Relaxed structures from a DFT study of the etch step (*N)SiF3 + HF(g) + H2O(g) → *NH + H2O(g) + SiF4(g) (HF breaking the last Si-N back bond, with H2O as the proton's relay; once the site has reacted with 2 HF) on β-Si3N4(0001) with 6.0 OH and 6.0 NH per nm²

They can include metastable forms, forms that only their symmetry keeps from distorting, and reference structures, such as a clean host or a free molecule. Many lattices were held, and may come from another functional. Learned potentials proposed many of the starting structures, and made any amorphous part.

A slab (4 F, 40 H, 60 N, 9 O and 45 Si atoms), relaxed in r2SCAN+rVV10 with the first 60 atoms held:
158
Lattice="13.1581 0 0 -6.5791 11.3953 0 0 0 25" pbc="T T F"
H 10.907 0.976 6
H 6.859 1.361 6
H 1.971 1.461 6
H 4.328 4.775 6
H 0.28 5.159 6
H 8.55 5.26 6
H -2.251 8.573 6
H 6.859 8.958 6
H 1.971 9.058 6
H 4.546 1.866 6.36
H -0.657 2.727 6.36
H 9.269 3.005 6.359
H -2.033 5.664 6.36
H 5.922 6.525 6.36
H 2.689 6.803 6.359
H 4.546 9.463 6.36
H -0.657 10.323 6.36
H -3.89 10.602 6.359
N 8.772 0 7.197
Si 10.487 0.212 7.197
Si 7.731 1.379 7.197
Si 1.52 2.207 7.197
N -0.203 2.392 7.197
N 4.609 2.426 7.197
N 8.752 2.779 7.197
N 2.193 3.798 7.197
Si 3.908 4.011 7.197
Si 1.152 5.177 7.197
Si 8.099 6.006 7.197
N -1.97 6.225 7.197
N 6.376 6.191 7.197
N 2.173 6.577 7.197
N -4.386 7.597 7.197
Si -2.672 7.809 7.197
Si 7.731 8.975 7.197
Si 1.52 9.804 7.197
N -0.203 9.989 7.197
N 4.609 10.023 7.197
N -4.406 10.375 7.197
N 4.386 0 8.649
N 10.985 1.02 8.649
N 1.97 1.372 8.649
N 6.783 1.406 8.649
Si 5.059 1.591 8.649
Si -1.152 2.42 8.649
Si 9.251 3.586 8.649
N -2.193 3.799 8.649
N 4.406 4.818 8.649
N 0.203 5.205 8.649
N 8.549 5.171 8.649
Si -1.52 5.389 8.649
Si 5.427 6.218 8.649
Si 2.672 7.384 8.649
N 4.386 7.597 8.649
N -2.173 8.617 8.649
N 1.97 8.969 8.649
N 6.782 9.003 8.649
Si 5.059 9.188 8.649
Si -1.152 10.017 8.649
Si -3.908 11.183 8.649
N 8.765 0.009 10.105
Si 10.483 0.207 10.093
Si 7.736 1.397 10.095
Si 1.499 2.209 10.097
N -0.224 2.399 10.092
N 4.629 2.418 10.092
N 8.758 2.799 10.099
Si 3.916 3.996 10.108
Si 1.162 5.185 10.108
Si 8.085 6.003 10.095
N -1.942 6.207 10.108
N 6.357 6.184 10.098
N 2.183 6.591 10.1
N -4.379 7.587 10.121
Si -2.656 7.791 10.1
Si 7.745 8.977 10.097
Si 1.51 9.815 10.095
N -0.216 9.988 10.096
N 4.621 10.02 10.099
N -4.378 10.365 10.095
N 2.199 3.798 10.169
N 10.942 1.032 11.535
N 2.001 1.326 11.454
N 6.792 1.439 11.545
Si 5.067 1.575 11.545
N 8.529 5.176 11.546
N 1.975 9.007 11.544
Si -1.165 2.407 11.556
Si 9.25 3.605 11.559
N 4.397 4.806 11.576
N 0.238 5.161 11.571
Si -1.482 5.373 11.571
Si 5.406 6.226 11.552
Si 2.666 7.427 11.551
N 4.393 7.614 11.636
N -2.151 8.586 11.551
N 6.81 9.003 11.558
Si 5.085 9.205 11.565
Si -1.143 9.989 11.567
Si -3.892 11.173 11.558
N -2.192 3.802 11.661
N -2.172 11.374 11.668
H 2.021 1.915 12.282
N -0.177 2.402 12.938
N 4.504 2.435 12.922
N 2.131 6.567 12.905
N 4.595 10.093 12.933
Si 10.469 0.234 12.994
Si 7.72 1.367 13.007
N 8.745 2.75 12.974
Si 8.136 6.032 12.999
N -1.998 6.239 12.972
N 6.427 6.241 12.95
Si -2.664 7.822 13.02
Si 7.753 8.976 13.006
Si 1.559 9.811 13.025
N -0.146 9.995 12.968
N -4.415 10.362 12.981
N 8.766 0.015 13.134
Si 3.95 4.048 13.067
Si 1.149 5.199 13.055
N -4.363 7.609 13.146
H 0.226 1.504 13.18
H 4.079 1.808 13.597
H 9.531 2.641 13.616
N 2.279 3.957 13.581
H -2.464 5.615 13.632
H 6.127 6.986 13.582
H -0.465 10.696 13.637
H -3.717 10.385 13.722
H -0.658 2.74 13.762
H 2.389 7.015 13.781
H 4.838 9.656 13.819
H 5.567 5.158 14.028
H 8.455 4.236 14.195
O 10.944 1.109 14.309
O 6.742 1.331 14.318
H 6.018 1.975 14.268
O 4.695 4.797 14.333
O 8.62 5.19 14.314
H -0.578 5.835 14.26
O -2.202 8.668 14.336
O 1.946 8.946 14.347
O 6.698 8.9 14.272
H -1.275 8.958 14.269
O 0.185 5.242 14.371
H 2.718 9.204 14.882
H 10.588 0.782 15.143
H 7.078 8.774 15.147
Si 2.042 3.387 15.159
F 3.133 2.261 15.436
H 4.223 6.033 15.435
F 0.681 2.693 15.529
F 4.145 9.13 15.813
H 4.111 8.136 15.927
O 4.006 6.725 16.104
F 2.29 4.471 16.287
H 3.223 6.396 16.56

A slab (4 F, 40 H, 60 N, 9 O and 45 Si atoms), relaxed in r2SCAN+rVV10 with the first 60 atoms held:
158
Lattice="13.1581 0 0 -6.5791 11.3953 0 0 0 25" pbc="T T F"
H 10.907 0.976 6
H 6.859 1.361 6
H 1.971 1.461 6
H 4.328 4.775 6
H 0.28 5.159 6
H 8.55 5.26 6
H -2.251 8.573 6
H 6.859 8.958 6
H 1.971 9.058 6
H 4.546 1.866 6.36
H -0.657 2.727 6.36
H 9.269 3.005 6.359
H -2.033 5.664 6.36
H 5.922 6.525 6.36
H 2.689 6.803 6.359
H 4.546 9.463 6.36
H -0.657 10.323 6.36
H -3.89 10.602 6.359
N 8.772 0 7.197
Si 10.487 0.212 7.197
Si 7.731 1.379 7.197
Si 1.52 2.207 7.197
N -0.203 2.392 7.197
N 4.609 2.426 7.197
N 8.752 2.779 7.197
N 2.193 3.798 7.197
Si 3.908 4.011 7.197
Si 1.152 5.177 7.197
Si 8.099 6.006 7.197
N -1.97 6.225 7.197
N 6.376 6.191 7.197
N 2.173 6.577 7.197
N -4.386 7.597 7.197
Si -2.672 7.809 7.197
Si 7.731 8.975 7.197
Si 1.52 9.804 7.197
N -0.203 9.989 7.197
N 4.609 10.023 7.197
N -4.406 10.375 7.197
N 4.386 0 8.649
N 10.985 1.02 8.649
N 1.97 1.372 8.649
N 6.783 1.406 8.649
Si 5.059 1.591 8.649
Si -1.152 2.42 8.649
Si 9.251 3.586 8.649
N -2.193 3.799 8.649
N 4.406 4.818 8.649
N 0.203 5.205 8.649
N 8.549 5.171 8.649
Si -1.52 5.389 8.649
Si 5.427 6.218 8.649
Si 2.672 7.384 8.649
N 4.386 7.597 8.649
N -2.173 8.617 8.649
N 1.97 8.969 8.649
N 6.782 9.003 8.649
Si 5.059 9.188 8.649
Si -1.152 10.017 8.649
Si -3.908 11.183 8.649
N 8.774 0.003 10.104
Si 10.491 0.201 10.095
Si 7.738 1.39 10.098
Si 1.501 2.215 10.096
N -0.223 2.407 10.094
N 4.639 2.421 10.097
N 8.755 2.799 10.103
Si 3.921 3.994 10.111
Si 1.16 5.19 10.108
Si 8.089 6.005 10.1
N -1.948 6.205 10.107
N 6.356 6.187 10.101
N 2.184 6.591 10.095
N -4.38 7.589 10.115
Si -2.658 7.791 10.1
Si 7.744 8.978 10.093
Si 1.504 9.814 10.089
N -0.217 9.982 10.096
N 4.618 10.01 10.097
N -4.386 10.368 10.092
N 2.2 3.806 10.175
N 2.02 1.346 11.45
N 10.99 0.999 11.545
N 6.798 1.393 11.545
Si 5.077 1.561 11.548
Si 5.405 6.228 11.548
Si 2.659 7.422 11.543
N 1.941 8.983 11.538
N 6.803 8.995 11.542
Si -1.159 2.409 11.566
Si 9.234 3.606 11.571
N 4.403 4.804 11.586
N 0.238 5.209 11.577
N 8.522 5.187 11.562
Si -1.497 5.37 11.571
N -2.153 8.579 11.555
Si 5.09 9.197 11.557
Si -1.156 9.99 11.562
Si -3.897 11.18 11.551
N -2.176 11.368 11.635
N 10.958 3.796 11.66
N 4.38 7.612 11.651
H 2.161 1.947 12.256
N 4.509 2.406 12.915
N -0.165 2.452 12.942
N 8.711 2.736 12.949
N 2.169 6.56 12.939
Si 10.466 0.229 12.997
Si 7.725 1.349 13.012
Si 8.12 6.037 13.02
N -2.033 6.228 12.969
N 6.402 6.268 12.975
Si -2.688 7.82 13.02
Si 7.743 8.997 13.014
Si 1.534 9.812 13.006
N -0.171 9.994 12.983
N 4.58 10.05 12.965
N -4.463 10.391 12.951
H 0.361 1.609 13.139
Si 3.981 4.001 13.067
Si 1.15 5.18 13.057
N -4.384 7.621 13.136
N 2.195 11.381 13.102
N 2.313 3.988 13.605
H -2.484 5.599 13.634
H 2.925 6.516 13.618
H 6.159 7.076 13.558
H 4.107 9.422 13.616
H -0.496 10.708 13.642
H 4.349 1.781 13.703
H 9.354 2.847 13.727
H -0.657 2.712 13.787
H -3.981 10.696 13.8
H 5.507 5.354 13.894
H -1.216 8.931 14.141
H -0.619 5.799 14.214
H 6.041 9.574 14.248
O 10.945 1.093 14.314
O 6.799 1.233 14.342
O 4.767 4.782 14.307
H 1.837 8.064 14.304
O -2.127 8.621 14.336
O 6.751 8.912 14.315
O 2.076 9.003 14.323
O 0.161 5.231 14.351
O 8.607 5.242 14.357
H 8.03 4.548 14.71
H 6.543 2.054 14.796
O -2.659 11.261 15.035
H 10.478 0.852 15.121
H 5.708 4.043 15.143
Si 2.117 3.534 15.232
H -2.504 10.307 15.152
F 3.342 2.586 15.608
F 0.843 2.678 15.576
F 6.502 3.609 15.554
H 3.831 0.251 15.912
F 2.198 4.714 16.267

A slab (4 F, 40 H, 60 N, 9 O and 45 Si atoms), relaxed in r2SCAN+rVV10 with the first 60 atoms held:
158
Lattice="13.1581 0 0 -6.5791 11.3953 0 0 0 25" pbc="T T F"
H 10.907 0.976 6
H 6.859 1.361 6
H 1.971 1.461 6
H 4.328 4.775 6
H 0.28 5.159 6
H 8.55 5.26 6
H -2.251 8.573 6
H 6.859 8.958 6
H 1.971 9.058 6
H 4.546 1.866 6.36
H -0.657 2.727 6.36
H 9.269 3.005 6.359
H -2.033 5.664 6.36
H 5.922 6.525 6.36
H 2.689 6.803 6.359
H 4.546 9.463 6.36
H -0.657 10.323 6.36
H -3.89 10.602 6.359
N 8.772 0 7.197
Si 10.487 0.212 7.197
Si 7.731 1.379 7.197
Si 1.52 2.207 7.197
N -0.203 2.392 7.197
N 4.609 2.426 7.197
N 8.752 2.779 7.197
N 2.193 3.798 7.197
Si 3.908 4.011 7.197
Si 1.152 5.177 7.197
Si 8.099 6.006 7.197
N -1.97 6.225 7.197
N 6.376 6.191 7.197
N 2.173 6.577 7.197
N -4.386 7.597 7.197
Si -2.672 7.809 7.197
Si 7.731 8.975 7.197
Si 1.52 9.804 7.197
N -0.203 9.989 7.197
N 4.609 10.023 7.197
N -4.406 10.375 7.197
N 4.386 0 8.649
N 10.985 1.02 8.649
N 1.97 1.372 8.649
N 6.783 1.406 8.649
Si 5.059 1.591 8.649
Si -1.152 2.42 8.649
Si 9.251 3.586 8.649
N -2.193 3.799 8.649
N 4.406 4.818 8.649
N 0.203 5.205 8.649
N 8.549 5.171 8.649
Si -1.52 5.389 8.649
Si 5.427 6.218 8.649
Si 2.672 7.384 8.649
N 4.386 7.597 8.649
N -2.173 8.617 8.649
N 1.97 8.969 8.649
N 6.782 9.003 8.649
Si 5.059 9.188 8.649
Si -1.152 10.017 8.649
Si -3.908 11.183 8.649
N 8.77 0.002 10.107
Si 10.488 0.202 10.097
Si 7.742 1.394 10.094
Si 1.5 2.211 10.096
N -0.223 2.401 10.091
N 4.633 2.42 10.092
N 8.763 2.796 10.101
Si 3.917 3.996 10.109
Si 1.16 5.189 10.109
Si 8.084 6.005 10.098
N -1.947 6.207 10.107
N 6.355 6.189 10.101
N 2.185 6.589 10.095
N 8.773 7.591 10.124
Si -2.66 7.792 10.101
Si 7.743 8.985 10.097
Si 1.506 9.811 10.091
N -0.217 9.986 10.097
N 4.615 10.009 10.099
N -4.378 10.37 10.094
N 2.197 3.801 10.173
N 10.982 0.998 11.547
N 2.01 1.334 11.455
N 6.803 1.428 11.543
Si 5.083 1.575 11.542
N 1.949 8.979 11.538
Si -1.162 2.407 11.557
Si 9.246 3.607 11.565
N 4.4 4.804 11.574
N 0.238 5.207 11.576
N 8.524 5.18 11.552
Si -1.492 5.378 11.575
Si 5.412 6.218 11.562
Si 2.662 7.41 11.551
N -2.157 8.585 11.553
N 6.804 9.037 11.554
Si 5.08 9.194 11.562
Si -1.149 9.987 11.565
Si -3.883 11.18 11.554
N -2.194 3.8 11.656
N 4.384 7.608 11.658
N -2.164 11.378 11.659
H 2.122 1.947 12.258
N 4.534 2.434 12.919
N -0.16 2.459 12.923
N 2.175 6.532 12.941
Si 10.471 0.235 13.016
Si 7.732 1.356 13.007
N 8.752 2.738 12.973
Si 8.128 6.039 13.01
N -2.018 6.241 12.974
N 6.428 6.256 12.951
Si -2.68 7.827 13.027
Si 7.752 8.995 13.014
Si 1.541 9.81 13.007
N -0.16 9.992 12.976
N 4.571 10.04 12.987
N -4.395 10.37 12.974
H 0.345 1.602 13.114
Si 3.972 4.038 13.069
Si 1.147 5.157 13.06
N 2.189 11.388 13.111
N -4.382 7.622 13.157
H 4.159 1.81 13.625
H 9.528 2.636 13.631
N 2.292 3.932 13.569
H -2.487 5.618 13.635
H 2.933 6.486 13.622
H 6.104 6.944 13.631
H 4.046 9.422 13.612
H -0.469 10.707 13.636
H -3.686 10.366 13.705
H -0.676 2.694 13.762
H 5.94 9.551 14.079
H 8.462 4.244 14.219
H 5.516 5.135 14.205
O 10.937 1.146 14.279
O 6.759 1.295 14.32
H 6.074 1.979 14.337
O 8.629 5.198 14.316
H -0.603 5.776 14.257
H 1.856 8.061 14.309
O -2.216 8.68 14.337
H -1.295 8.98 14.27
O 2.094 9 14.313
O 6.744 9.027 14.314
O 4.605 4.826 14.352
O 0.167 5.193 14.361
H 10.898 0.708 15.163
Si 2.11 3.386 15.169
F 3.27 2.331 15.455
F 0.814 2.527 15.481
H 7.164 10.297 15.646
H 0.767 0.432 15.925
F 2.209 4.478 16.286
O -6.142 11.003 16.306
H 5.565 11.103 16.477
F 4.577 11.176 16.472

A slab (38 H, 60 N, 8 O and 44 Si atoms), relaxed in r2SCAN+rVV10 with the first 60 atoms held:
150
Lattice="13.1581 0 0 -6.5791 11.3953 0 0 0 25" pbc="T T F"
H 10.907 0.976 6
H 6.859 1.361 6
H 1.971 1.461 6
H 4.328 4.775 6
H 0.28 5.159 6
H 8.55 5.26 6
H -2.251 8.573 6
H 6.859 8.958 6
H 1.971 9.058 6
H 4.546 1.866 6.36
H -0.657 2.727 6.36
H 9.269 3.005 6.359
H -2.033 5.664 6.36
H 5.922 6.525 6.36
H 2.689 6.803 6.359
H 4.546 9.463 6.36
H -0.657 10.323 6.36
H -3.89 10.602 6.359
N 8.772 0 7.197
Si 10.487 0.212 7.197
Si 7.731 1.379 7.197
Si 1.52 2.207 7.197
N -0.203 2.392 7.197
N 4.609 2.426 7.197
N 8.752 2.779 7.197
N 2.193 3.798 7.197
Si 3.908 4.011 7.197
Si 1.152 5.177 7.197
Si 8.099 6.006 7.197
N -1.97 6.225 7.197
N 6.376 6.191 7.197
N 2.173 6.577 7.197
N -4.386 7.597 7.197
Si -2.672 7.809 7.197
Si 7.731 8.975 7.197
Si 1.52 9.804 7.197
N -0.203 9.989 7.197
N 4.609 10.023 7.197
N -4.406 10.375 7.197
N 4.386 0 8.649
N 10.985 1.02 8.649
N 1.97 1.372 8.649
N 6.783 1.406 8.649
Si 5.059 1.591 8.649
Si -1.152 2.42 8.649
Si 9.251 3.586 8.649
N -2.193 3.799 8.649
N 4.406 4.818 8.649
N 0.203 5.205 8.649
N 8.549 5.171 8.649
Si -1.52 5.389 8.649
Si 5.427 6.218 8.649
Si 2.672 7.384 8.649
N 4.386 7.597 8.649
N -2.173 8.617 8.649
N 1.97 8.969 8.649
N 6.782 9.003 8.649
Si 5.059 9.188 8.649
Si -1.152 10.017 8.649
Si -3.908 11.183 8.649
N 8.769 0.004 10.12
Si 10.489 0.201 10.097
Si 7.741 1.398 10.096
Si 1.507 2.216 10.085
N -0.219 2.396 10.098
N 4.632 2.417 10.098
N 8.77 2.794 10.103
N 2.2 3.802 10.146
Si 3.921 3.999 10.109
Si 1.16 5.186 10.111
Si 8.086 6.003 10.1
N -1.959 6.208 10.103
N 6.359 6.193 10.096
N 2.185 6.59 10.101
N 8.77 7.589 10.116
Si -2.668 7.795 10.097
Si 7.741 8.979 10.095
Si 1.505 9.809 10.093
N -0.218 9.989 10.098
N 4.612 10.009 10.098
N -4.384 10.367 10.09
N 2.029 1.329 11.433
N 6.798 1.434 11.549
N -2.191 8.611 11.538
N 1.95 8.979 11.544
N 6.802 9.032 11.547
Si -3.887 11.163 11.549
N 10.979 1.002 11.553
Si 5.075 1.574 11.552
Si -1.148 2.405 11.568
Si 9.261 3.613 11.563
N 4.428 4.793 11.569
N 0.228 5.21 11.572
N 8.533 5.177 11.55
Si -1.497 5.393 11.576
Si 5.426 6.212 11.562
Si 2.669 7.409 11.557
Si 5.085 9.188 11.558
Si -1.159 9.985 11.562
N -2.175 3.795 11.67
N 4.39 7.601 11.66
N -2.17 11.379 11.672
H 2.266 1.961 12.185
N -2.007 6.286 12.926
Si 10.457 0.219 12.996
H 0.329 1.445 13.037
Si 7.729 1.365 13.007
N -0.144 2.342 12.961
N 4.527 2.423 12.955
N 8.757 2.737 12.963
Si 1.137 5.185 13.044
Si 8.147 6.033 13.019
N 6.437 6.247 12.951
N 2.179 6.557 12.971
Si -2.689 7.833 13.017
Si 7.734 8.983 13.021
Si 1.534 9.807 13.01
N -0.162 9.991 12.966
N 4.563 10.046 12.966
N -4.432 10.375 12.971
Si 3.944 4.038 13.06
N -4.386 7.624 13.144
N 2.181 11.393 13.147
N 2.264 3.938 13.339
H 4.11 1.783 13.626
H 9.525 2.677 13.63
H 1.813 3.06 13.559
H 2.967 6.447 13.61
H 6.137 6.971 13.607
H 4.095 9.415 13.619
H -0.49 10.682 13.641
H -3.747 10.389 13.723
H -0.692 2.474 13.804
H -1.919 5.781 13.801
H 8.403 4.243 14.234
H 5.44 5.21 14.15
H 1.89 8.035 14.223
H 6.027 9.582 14.24
O 10.931 1.091 14.324
O 6.759 1.34 14.325
H 6.047 1.998 14.259
O 4.547 4.858 14.335
O 0.094 5.21 14.318
O 8.588 5.19 14.341
O -2.228 8.679 14.336
H -1.29 8.92 14.292
O 6.741 8.928 14.32
O 2.07 8.988 14.32
H 10.436 0.854 15.116
H 0.478 4.84 15.118
